Relaxed point defects in GaAlP2 (P-4m2)

Each is one defect in a periodic cell, named by the atoms that it adds and removes. Nearby atoms may have rearranged, and its site needn't be the most stable one. Unless it was free, the lattice is the bulk crystal's, which may come from another functional.

One interstitial N atom (Al12Ga12NP24, charge -3), loosely relaxed in r2SCAN:
49
Lattice="-3.8667 -7.7333 -5.4636 3.8667 -7.7333 5.4636 -7.7333 3.8667 5.4636" pbc="T T T"
Al -5.846 -5.721 -2.711
P -1.942 -11.445 -1.485
P -1.959 -4.026 -1.489
P -5.755 -7.742 -1.413
P -5.917 -3.858 -1.282
P -1.894 -7.719 -1.152
Ga -0.08 -3.953 -0.078
Ga -3.868 -3.878 -0.083
Ga -3.815 -11.586 -0.044
Ga -0.079 -11.523 -0.045
Ga -3.853 -7.723 0.056
Ga 0.02 -7.732 0.12
Ga -11.318 -3.871 0.243
Ga -8.084 -3.866 0.267
P -0.152 -13.378 1.336
P -0.116 -2.106 1.318
P -3.856 -1.948 1.341
P -3.859 -9.675 1.382
P 0.021 -9.672 1.42
P -7.61 -5.93 1.373
P -3.846 -5.769 1.392
P 0.059 -5.786 1.406
P -7.627 -1.806 1.379
N -9.719 -3.86 1.46
Al -9.683 -5.431 2.489
Al -9.704 -2.287 2.49
Al -5.8 -9.677 2.704
Al -1.898 -5.788 2.717
Al -1.943 -1.973 2.705
Al -5.759 -1.91 2.724
Al -1.928 -9.717 2.771
Al 1.94 -9.708 2.797
Al -5.759 -5.82 2.757
Al 1.968 -5.767 2.799
P -5.818 -11.629 3.937
P -5.792 -7.754 4.106
P -1.902 -7.723 4.065
P 2.032 -7.741 4.12
P -5.816 -3.861 4.108
P -1.951 -3.874 4.116
P -5.782 0.008 4.089
Ga -3.828 -7.712 5.441
Ga 0.073 -7.743 5.416
Ga -3.818 -0.029 5.432
Ga -3.883 -3.881 5.483
P -3.9 -5.813 6.818
P -0.009 -5.81 6.787
P -3.867 -1.94 6.816
Al -1.943 -5.822 8.125

One interstitial N atom (Al12Ga12NP24, charge -1), loosely relaxed in r2SCAN:
49
Lattice="-3.8667 -7.7333 -5.4636 3.8667 -7.7333 5.4636 -7.7333 3.8667 5.4636" pbc="T T T"
Al -5.768 -5.801 -2.788
N -1.97 -7.608 -2.538
P -1.944 -11.526 -1.515
P -5.749 -7.729 -1.4
P -1.916 -4.049 -1.443
P -5.776 -3.877 -1.419
P -1.944 -8.137 -0.922
Ga -3.82 -11.568 -0.062
Ga -7.708 -3.873 -0.054
Ga -3.843 -3.891 -0.051
Ga 0.043 -7.719 0.145
Ga -3.927 -7.726 0.15
P -0.066 -13.47 1.203
P -7.675 -1.885 1.226
P -7.72 -5.809 1.295
P -0.043 -1.97 1.27
P -3.854 -1.945 1.322
P -3.9 -9.712 1.428
P 0.043 -9.712 1.401
P -3.896 -5.74 1.413
P 0.036 -5.747 1.389
Al -9.683 -2.011 2.444
Al -9.695 -5.582 2.582
Al -5.83 -9.688 2.742
Al -1.916 -9.671 2.71
Al -5.846 -5.758 2.72
Al -1.915 -5.755 2.705
Al -5.809 -1.935 2.671
Al -1.913 -1.933 2.693
P 1.929 -7.789 4.022
P -5.814 -7.709 4.041
P -1.904 -7.707 4.024
P -5.78 -0.004 4.029
P -5.816 -11.622 4.077
P -5.857 -3.838 4.093
P -1.938 -3.844 4.083
Ga -7.799 -7.662 5.35
Ga -3.842 -7.695 5.364
Ga 0.017 -7.735 5.421
Ga 3.831 -7.746 5.425
Ga -3.891 -3.856 5.433
Ga -7.724 -0.038 5.392
Ga -3.839 -0.002 5.409
P -3.862 -5.805 6.787
P 0.023 -5.789 6.776
P -3.867 -1.931 6.799
Al -1.917 -5.794 8.138
Al -5.771 -5.918 8.197
Al -5.778 -1.93 8.201

One interstitial N atom (Al12Ga12NP24, charge +1), loosely relaxed in r2SCAN:
49
Lattice="-3.8667 -7.7333 -5.4636 3.8667 -7.7333 5.4636 -7.7333 3.8667 5.4636" pbc="T T T"
N -3.883 -5.795 -3.14
Al -1.96 -9.609 -2.766
Al -5.661 -5.808 -2.499
Al -2.104 -5.773 -2.499
P -1.978 -11.581 -1.47
P -5.816 -7.782 -1.283
P -1.931 -7.767 -1.304
P -5.823 -3.817 -1.282
P -1.931 -3.794 -1.304
Ga -3.826 -11.609 0.015
Ga -7.789 -3.847 0.034
Ga -3.871 -3.81 0.045
Ga 0.01 -3.844 0.025
Ga -3.865 -7.752 0.051
P 0.017 -13.534 0.714
P 0.015 -9.706 1.342
P -3.823 -9.688 1.381
P -7.764 -5.795 1.356
P -3.842 -5.777 1.356
P -0.009 -5.798 1.359
P -7.948 -1.921 1.409
P -3.929 -1.91 1.423
P -0.044 -1.894 1.366
Al -5.79 -9.681 2.667
Al -1.928 -5.806 2.748
Al -5.791 -5.748 2.661
Al -5.917 -1.923 2.739
Al -1.905 -9.682 2.75
Al -1.971 -1.925 2.76
P -5.751 -11.634 3.992
P 1.866 -7.781 3.981
P -5.73 -7.706 3.96
P -1.914 -7.746 4.111
P -5.814 -3.866 4.081
P -1.9 -3.872 4.101
P -5.818 0.009 4.091
Ga -7.703 -7.532 5.197
Ga -3.878 -7.753 5.446
Ga -3.857 -3.877 5.426
Ga 0.026 -7.749 5.482
Ga -7.713 -3.872 5.483
Ga -3.903 -0.016 5.482
P -3.805 -5.817 6.786
P 0.211 -5.813 6.845
P -3.872 -1.961 6.814
Al -5.756 -5.853 8.122
Al -1.826 -5.846 8.123
Al -5.802 -1.948 8.144
Ga -3.887 -4.076 10.671

One interstitial N atom (Al12Ga12NP24, charge -2, atomic moments summing to 0.6 μB), loosely relaxed in r2SCAN:
49
Lattice="-3.8667 -7.7333 -5.4636 3.8667 -7.7333 5.4636 -7.7333 3.8667 5.4636" pbc="T T T"
Ga -3.684 -7.732 -5.188
Al -5.856 -5.722 -2.706
P -1.957 -11.474 -1.495
P -1.967 -4.003 -1.504
P -5.767 -7.752 -1.433
P -1.913 -7.744 -1.268
P -5.906 -3.851 -1.288
Ga -0.08 -11.515 -0.072
Ga -0.082 -3.96 -0.101
Ga -3.868 -3.877 -0.087
Ga -3.827 -11.591 -0.042
Ga -3.871 -7.742 0.009
Ga 0.021 -7.74 0.04
Ga -7.98 -3.862 0.317
P -0.158 -13.366 1.327
P -0.121 -2.115 1.301
P -3.861 -1.951 1.33
P -3.87 -9.679 1.377
P 0.004 -9.66 1.386
P -7.603 -5.944 1.373
P -3.84 -5.788 1.352
P 0.043 -5.806 1.364
P -7.626 -1.79 1.384
N -9.714 -3.87 1.607
Al -9.688 -5.575 2.475
Al -9.714 -2.165 2.477
Al -5.738 -5.822 2.747
Al -1.901 -5.798 2.695
Al -1.952 -1.983 2.698
Al -5.748 -1.907 2.729
Al -5.789 -9.67 2.759
Al -1.935 -9.704 2.76
Al 1.931 -9.686 2.773
Al 1.959 -5.786 2.77
P -5.802 -11.605 4.093
P -5.777 -7.732 4.122
P -1.901 -7.716 4.06
P 2.01 -7.734 4.125
P -5.788 -3.864 4.095
P -1.943 -3.885 4.098
P -5.776 0 4.104
Ga 0.051 -7.73 5.435
Ga -3.807 -0.051 5.436
Ga -3.807 -7.685 5.451
Ga -3.859 -3.877 5.484
P -3.874 -5.79 6.846
P -0.026 -5.793 6.811
P -3.843 -1.95 6.837
Al -1.936 -5.798 8.2

One interstitial N atom (Al12Ga12NP24, atomic moments summing to 0.5 μB), loosely relaxed in r2SCAN:
49
Lattice="-3.8667 -7.7333 -5.4636 3.8667 -7.7333 5.4636 -7.7333 3.8667 5.4636" pbc="T T T"
Al -5.769 -5.806 -2.802
N -1.967 -7.714 -2.446
P -1.947 -11.378 -1.471
P -1.923 -4.08 -1.47
P -5.751 -7.747 -1.432
P -5.766 -3.888 -1.435
P -1.929 -7.898 -0.8
Ga -7.699 -3.876 -0.095
Ga -3.838 -3.908 -0.063
Ga -3.847 -11.548 -0.041
Ga -4.023 -7.745 0.184
P -0.053 -13.499 1.207
P -7.69 -5.818 1.244
P -0.07 -1.983 1.213
P -7.681 -1.923 1.231
P -3.85 -1.96 1.304
P 0.051 -9.711 1.426
P -3.904 -5.752 1.416
P 0.03 -5.731 1.413
P -3.913 -9.711 1.453
Al -9.692 -5.61 2.433
Al -9.676 -2.095 2.446
Al -1.919 -9.666 2.725
Al -5.852 -5.773 2.727
Al -1.932 -5.772 2.726
Al -1.917 -1.955 2.674
Al -5.8 -1.945 2.657
Al -5.849 -9.686 2.757
P -1.913 -7.717 4.047
P 1.919 -7.732 4.005
P -5.78 -0.017 4.011
P -5.819 -11.632 4.066
P -5.821 -7.712 4.057
P -5.835 -3.844 4.085
P -1.94 -3.846 4.085
Ga -7.775 -7.655 5.383
Ga -3.855 -7.71 5.383
Ga 0.02 -7.738 5.419
Ga -3.885 -3.859 5.447
Ga -7.734 -0.066 5.353
Ga -3.838 -0.022 5.376
Ga -7.574 -3.852 5.664
P -3.861 -5.811 6.789
P 0.027 -5.787 6.764
P -3.871 -1.917 6.801
Al -1.912 -5.802 8.128
Al -5.755 -5.901 8.207
Al -5.775 -1.829 8.203
Ga -3.916 -3.879 10.849
